Relaxed structures: Cu3Al with Zn on 9 of 18 Cu sites

The cell and atoms relaxed within their starting symmetry. The learned potential PET-MAD chose the sites of any additives.

The crystal (Al6Cu9Zn9), relaxed in r2SCAN:
24
Lattice="6.2563 -0.0298 0.0567 2.8601 6.1935 0.1014 0.5466 1.3839 8.1179" pbc="T T T"
Cu 5.742 1.32 0.281
Zn 6.627 5.861 0.638
Al 3.972 5.6 1.007
Zn 1.985 3.937 1.17
Cu 5.692 3.698 1.649
Al 3.846 1.975 1.865
Zn 1.047 1.766 2.226
Cu 8.278 6.202 2.657
Cu 5.659 6.048 3.023
Zn 3.784 4.322 3.291
Al 7.252 4.077 3.705
Cu 5.389 2.363 3.919
Zn 2.848 2.145 4.32
Al 3.662 6.676 4.607
Zn 7.334 6.377 5.052
Cu 5.37 4.715 5.289
Zn 2.874 4.433 5.769
Cu 7.152 2.71 5.899
Al 4.719 2.496 6.405
Zn 5.337 6.95 6.639
Cu 9.063 6.641 7.129
Al 6.981 4.908 7.294
Cu 4.514 4.716 7.792
Zn 2.547 3.021 7.892
